Relaxed point defects in LaNi9Ge4 (I4/mcm)

Each is one defect in a periodic cell, named by the atoms that it adds and removes. Nearby atoms may have rearranged, and its site needn't be the most stable one. Unless it was free, the lattice is the bulk crystal's, which may come from another functional.

One interstitial C atom (CGe8La2Ni18, net moment 0.9 μB), relaxed in r2SCAN with the lattice free:
29
Lattice="-8.0009 0 0 -8.0009 -8.0009 0 20.0023 20.0023 5.8443" pbc="T T T"
Ni -9.616 -7.399 0.048
Ni -7.323 -6.348 0.048
Ni -11.426 -5.658 0.048
Ni -5.583 -4.538 0.048
Ni -7.944 -4.02 0.048
Ni -10.306 -3.501 0.048
Ni -4.462 -2.381 0.048
Ni -8.565 -1.691 0.048
Ni -6.273 -0.64 0.048
C -7.944 -0.019 0.048
Ni -3.944 -0.019 0.048
Ge -6.517 -2.685 1.484
Ge -2.609 -1.446 1.484
Ge -5.279 1.408 1.484
Ge -1.37 2.646 1.484
Ni -2.956 0.967 2.168
Ni 1.043 2.993 2.168
Ni -0.929 4.969 2.168
Ni 3.069 6.996 2.168
La 0.057 7.982 2.947
La -3.944 3.981 2.994
Ni 1.044 4.967 3.773
Ni 5.043 6.994 3.773
Ni 3.071 8.969 3.773
Ni 7.07 10.996 3.773
Ge 5.484 9.317 4.457
Ge 9.392 10.555 4.457
Ge 6.723 13.409 4.457
Ge 10.631 14.648 4.457
